Relaxed surfaces of YN2Sr2 (R-3m)

Miller indices refer to the conventional cell with roughly a = 3.6 Å, c = 28.9 Å. A slab's termination, or an adsorbate's site, needn't be the most stable one. Unless it was free, the lattice is the bulk crystal's, which may come from another functional.

A (0001) slab (4 N, 4 Sr and 2 Y atoms), relaxed in r2SCAN+rVV10:
10
Lattice="3.6168 0 0 -1.8084 3.1323 0 0 0 30.792" pbc="T T F"
Sr 0 0 7.752
N 1.808 1.044 9.113
Y 0 2.088 10.541
N 0 0 11.875
Sr 1.808 1.044 13.34
Sr 0 2.088 17.452
N 0 0 18.917
Y 1.808 1.044 20.251
N 0 2.088 21.679
Sr 0 0 23.04

A (0 1 -1 11) slab (12 N, 12 Sr and 6 Y atoms), relaxed in r2SCAN+rVV10:
30
Lattice="3.6168 0 0 1.8084 15.1054 0 0 0 27.1028" pbc="T T F"
Sr 3.617 4.838 7.65
N 1.808 6.362 8.332
Y 3.617 7.944 8.741
Sr 3.617 11.339 8.875
N 1.808 9.666 9.007
Sr 1.808 2.249 9.698
N 3.617 3.918 10.111
Y 1.808 5.595 10.564
N 3.617 7.314 10.953
Sr 1.808 9.111 11.4
Sr 1.808 14.908 11.735
N 1.808 1.52 12.138
Y 3.617 3.199 12.545
N 1.808 4.874 12.949
Sr 3.617 6.609 13.356
Sr 3.617 12.51 13.747
N 1.808 14.245 14.154
Y 1.808 0.815 14.557
N 3.617 2.494 14.965
Sr 1.808 4.212 15.368
Sr 1.808 10.008 15.703
N 3.617 11.806 16.149
Y 1.808 13.524 16.538
N 1.808 0.097 16.991
Sr 3.617 1.765 17.405
N 1.808 9.453 18.096
Sr 3.617 7.78 18.228
Y 3.617 11.176 18.361
N 1.808 12.757 18.771
Sr 3.617 14.281 19.453

A (1 0 -1 10) slab (12 N, 12 Sr and 6 Y atoms), relaxed in r2SCAN+rVV10:
30
Lattice="3.6168 0 0 0 14.3276 0 0 0 33.0515" pbc="T T F"
Sr 0 0.25 7.962
N 1.808 0.877 9.446
Sr 1.808 3.313 9.658
Y 0 0.887 11.233
N 0 3.186 11.439
Sr 0 5.624 11.96
N 1.808 0.707 12.783
Y 1.808 2.962 13.302
N 1.808 5.481 13.694
Sr 1.808 7.931 14.19
Sr 0 0.002 14.375
N 0 2.798 14.941
Y 0 5.203 15.43
N 0 7.706 15.906
Sr 0 10.237 16.41
Sr 1.808 2.44 16.641
N 1.808 4.972 17.145
Y 1.808 7.475 17.621
N 1.808 9.879 18.111
Sr 1.808 12.676 18.677
Sr 0 4.747 18.861
N 0 7.196 19.358
Y 0 9.716 19.75
N 0 11.97 20.269
Sr 1.808 7.054 21.092
N 1.808 9.491 21.613
Y 1.808 11.791 21.819
Sr 0 9.365 23.393
N 0 11.801 23.606
Sr 1.808 12.427 25.09

A (1 0 -1 10) slab (18 N, 18 Sr and 9 Y atoms), relaxed in r2SCAN+rVV10:
45
Lattice="3.6168 0 0 0 14.3276 0 0 0 39.4864" pbc="T T F"
Sr 0 0.136 8.024
N 1.808 0.788 9.487
Sr 1.808 3.225 9.682
Y 0 0.829 11.288
N 0 3.127 11.45
Sr 0 5.56 11.947
N 1.808 0.673 12.83
Y 1.808 2.934 13.341
N 1.808 5.442 13.665
Sr 1.808 7.882 14.134
Sr 0 0.016 14.444
N 0 2.776 14.972
Y 0 5.194 15.439
N 0 7.704 15.838
Sr 0 10.178 16.307
Sr 1.808 2.457 16.713
N 1.808 5.019 17.119
Y 1.808 7.479 17.593
N 1.808 9.958 18.031
Sr 1.808 12.464 18.443
Sr 0 4.774 18.881
N 0 7.289 19.281
Y 0 9.762 19.743
N 0 12.236 20.206
Sr 0 0.423 20.605
Sr 1.808 7.061 21.043
N 1.808 9.567 21.455
Y 1.808 12.046 21.894
N 1.808 0.178 22.367
Sr 1.808 2.74 22.773
Sr 0 9.347 23.179
N 0 11.821 23.648
Y 0 0.003 24.048
N 0 2.421 24.514
Sr 0 5.181 25.043
Sr 1.808 11.643 25.353
N 1.808 14.083 25.821
Y 1.808 2.263 26.145
N 1.808 4.524 26.657
Sr 0 13.965 27.54
N 0 2.07 28.037
Y 0 4.369 28.198
Sr 1.808 1.973 29.805
N 1.808 4.41 30
Sr 0 5.062 31.463

A (10-17) slab (12 N, 12 Sr and 6 Y atoms), relaxed in r2SCAN+rVV10:
30
Lattice="3.6168 0 0 -1.8084 12.2345 0 0 0 34.6426" pbc="T T F"
Sr 1.808 5.065 7.776
N 0 5.402 9.343
Sr 0 7.748 10.029
Y 1.808 5.074 11.114
N 1.808 7.293 11.739
N 0 4.602 12.592
Sr 1.808 9.59 12.715
Y 0 6.721 13.548
Sr 1.808 3.637 14.043
N 0 9.106 14.369
N 1.808 6.221 15.114
Sr 0 11.43 15.327
Y 1.808 8.517 16.049
Sr 0 5.568 16.755
N 1.808 10.867 16.982
N 0 7.989 17.661
Sr 0 1.053 17.888
Y 0 10.338 18.594
Sr 1.808 7.425 19.316
N 1.808 0.4 19.529
N 1.808 9.749 20.274
Sr 1.808 2.984 20.599
Y 1.808 12.135 21.094
Sr 0 9.265 21.928
N 0 2.019 22.05
N 0 11.563 22.903
Y 1.808 1.547 23.528
Sr 1.808 11.108 24.614
N 0 1.219 25.299
Sr 1.808 1.556 26.866

A (10-17) slab (16 N, 16 Sr and 8 Y atoms), relaxed in r2SCAN+rVV10:
40
Lattice="3.6168 0 0 -1.8084 12.2345 0 0 0 39.6665" pbc="T T F"
Sr 1.808 4.972 7.805
N 0 5.333 9.364
Sr 0 7.688 10.021
Y 1.808 5.031 11.144
N 1.808 7.259 11.735
N 0 4.582 12.624
Sr 1.808 9.56 12.688
Y 0 6.711 13.559
Sr 1.808 3.645 14.093
N 0 9.094 14.342
N 1.808 6.224 15.127
Sr 0 11.417 15.267
Y 1.808 8.532 16.05
Sr 0 5.602 16.783
N 1.808 10.884 16.919
N 0 8.026 17.661
Sr 0 1.034 17.774
Y 0 10.375 18.576
Sr 1.808 7.476 19.349
N 1.808 0.496 19.454
N 1.808 9.867 20.213
Sr 1.808 2.887 20.318
Y 1.808 12.223 21.091
Sr 0 9.329 21.892
N 0 2.338 22.006
N 0 11.714 22.748
Sr 0 4.761 22.884
Y 1.808 1.831 23.617
Sr 1.808 11.181 24.4
N 1.808 4.139 24.539
N 0 1.269 25.325
Sr 1.808 6.718 25.573
Y 0 3.652 26.107
Sr 1.808 0.804 26.978
N 0 5.782 27.043
N 1.808 3.105 27.932
Y 1.808 5.332 28.523
Sr 0 2.676 29.646
N 0 5.03 30.303
Sr 1.808 5.391 31.862

A (01-12) slab (10 N, 10 Sr and 5 Y atoms), relaxed in r2SCAN+rVV10:
25
Lattice="3.6168 0 0 0 10.0314 0 0 0 30.5778" pbc="T T F"
Sr 0 1.78 7.57
N 1.808 0.605 8.653
Y 0 9.047 9.486
N 1.808 7.583 10.044
Sr 0 5.887 10.314
Sr 1.808 1.525 10.94
N 0 9.895 11.616
Y 1.808 8.212 12.31
N 0 6.654 12.9
Sr 1.808 5.024 13.508
Sr 0 0.621 14.005
N 1.808 9.031 14.668
Y 0 7.423 15.289
N 1.808 5.816 15.91
Sr 0 4.194 16.573
Sr 1.808 9.822 17.069
N 0 8.192 17.678
Y 1.808 6.634 18.267
N 0 4.951 18.962
Sr 1.808 3.29 19.638
Sr 0 8.96 20.263
N 1.808 7.264 20.534
Y 0 5.8 21.092
N 1.808 4.21 21.925
Sr 0 3.035 23.008

A (01-18) slab (12 N, 12 Sr and 6 Y atoms), relaxed in r2SCAN+rVV10:
30
Lattice="3.6168 0 0 0 12.8855 0 0 0 27.7625" pbc="T T F"
Sr 0 5.574 7.61
Sr 0 12.203 7.788
N 1.808 7.202 8.033
Y 0 8.825 8.191
N 1.808 10.582 8.187
Sr 1.808 3.349 10.036
N 0 5.086 10.175
Y 1.808 6.792 10.364
N 0 8.58 10.474
Sr 1.808 10.401 10.635
Sr 0 1.305 12.445
N 1.808 3.053 12.573
Y 0 4.76 12.696
N 1.808 6.479 12.819
Sr 0 8.249 12.954
Sr 1.808 12.134 14.809
N 0 1.018 14.944
Y 1.808 2.737 15.066
N 0 4.445 15.19
Sr 1.808 6.192 15.317
Sr 0 9.982 17.127
N 1.808 11.802 17.288
Y 0 0.705 17.399
N 1.808 2.411 17.587
Sr 0 4.149 17.727
N 0 9.801 19.576
Y 1.808 11.558 19.571
N 0 0.296 19.73
Sr 1.808 8.18 19.974
Sr 1.808 1.923 20.152

A (01-15) slab (12 N, 12 Sr and 6 Y atoms), relaxed in r2SCAN+rVV10:
30
Lattice="3.6168 0 0 1.8084 11.114 0 0 0 30.2918" pbc="T T F"
Sr 1.808 8.48 7.398
N 3.617 7.015 8.133
Y 1.808 5.285 8.519
Sr 1.808 1.99 8.599
N 3.617 3.696 8.709
Sr 3.617 7.349 10.563
N 1.808 5.562 10.8
Y 3.617 3.778 11.065
N 1.808 2.097 11.255
Sr 3.617 0.379 11.464
Sr 1.808 5.751 13.294
N 3.617 4.011 13.54
Y 1.808 2.292 13.776
N 3.617 0.608 14.012
Sr 3.617 9.983 14.252
Sr 3.617 4.233 16.04
N 1.808 2.494 16.28
Y 3.617 0.81 16.515
N 3.617 10.205 16.752
Sr 1.808 8.465 16.998
Sr 1.808 2.722 18.828
N 3.617 1.005 19.036
Y 3.617 10.438 19.227
N 1.808 8.654 19.492
Sr 3.617 6.866 19.729
N 3.617 10.519 21.583
Sr 3.617 1.112 21.693
Y 1.808 8.931 21.773
N 3.617 7.2 22.158
Sr 1.808 5.736 22.894

A (11-29) slab (14 N, 14 Sr and 7 Y atoms), relaxed in r2SCAN+rVV10:
35
Lattice="6.2645 0 0 -1.0441 11.2117 0 0 0 27.5958" pbc="T T F"
Sr 5.446 8.527 7.378
N 3.942 7.336 8.601
Sr 3.113 5.209 9.14
Y 2.067 8.314 9.344
N -0.013 9.441 9.542
Sr 4.376 10.957 9.934
N 1.139 6.439 10.14
Y 5.216 7.579 10.624
Sr 0.011 4.353 10.842
N 3.151 9.005 11.208
N 4.199 5.536 11.545
Sr 1.031 10.224 11.789
Y 2.065 6.745 12.275
Sr 3.153 3.443 12.49
N -0.003 8.057 12.871
N 1.048 4.74 13.15
Sr 4.173 9.334 13.469
Y 5.22 5.961 13.798
Sr 0.003 2.588 14.127
N 3.128 7.182 14.445
N 4.18 3.866 14.725
Sr 1.024 8.48 15.106
Y 2.111 5.177 15.321
Sr 3.146 1.698 15.807
N -0.022 6.386 16.051
N 1.025 2.918 16.388
Sr 4.165 7.569 16.754
Y 5.225 4.343 16.972
N 3.038 5.483 17.456
Sr 6.065 0.966 17.662
N 4.189 2.482 18.053
Y 2.109 3.608 18.251
Sr 1.063 6.714 18.456
N 0.235 4.587 18.994
Sr 4.995 3.395 20.218

A (11-26) slab (14 N, 14 Sr and 7 Y atoms), relaxed in r2SCAN+rVV10:
35
Lattice="6.2645 0 0 2.0882 10.457 0 0 0 27.5108" pbc="T T F"
Sr 5.485 8.849 7.038
N 3.941 7.916 8.403
Y 2.071 8.983 9.008
N 6.264 10.127 9.017
Sr 2.279 1.177 9.181
Sr 3.105 5.876 9.256
N 7.393 7.258 10.066
Y 5.219 8.436 10.386
N 3.153 9.943 10.742
Sr 5.202 0.77 11.141
Sr 6.279 5.285 11.053
N 4.2 6.582 11.591
Y 2.063 7.872 12.136
N 6.261 9.259 12.521
Sr 3.147 4.646 12.818
Sr 2.088 0.143 12.926
N 7.313 6.027 13.295
Y 5.22 7.33 13.755
N 3.128 8.632 14.215
Sr 6.265 4.059 14.585
Sr 7.294 10.013 14.693
N 4.18 5.4 14.99
Y 2.113 6.788 15.375
N 6.241 8.077 15.92
Sr 3.15 3.432 16.37
Sr 4.162 9.375 16.458
N 1.024 4.716 16.769
Y 5.222 6.223 17.125
N 3.048 7.401 17.445
Sr 6.074 3.025 18.33
Sr 7.336 8.783 18.255
N 4.177 4.533 18.494
Y 2.105 5.676 18.502
N 6.5 6.743 19.108
Sr 4.956 5.811 20.473
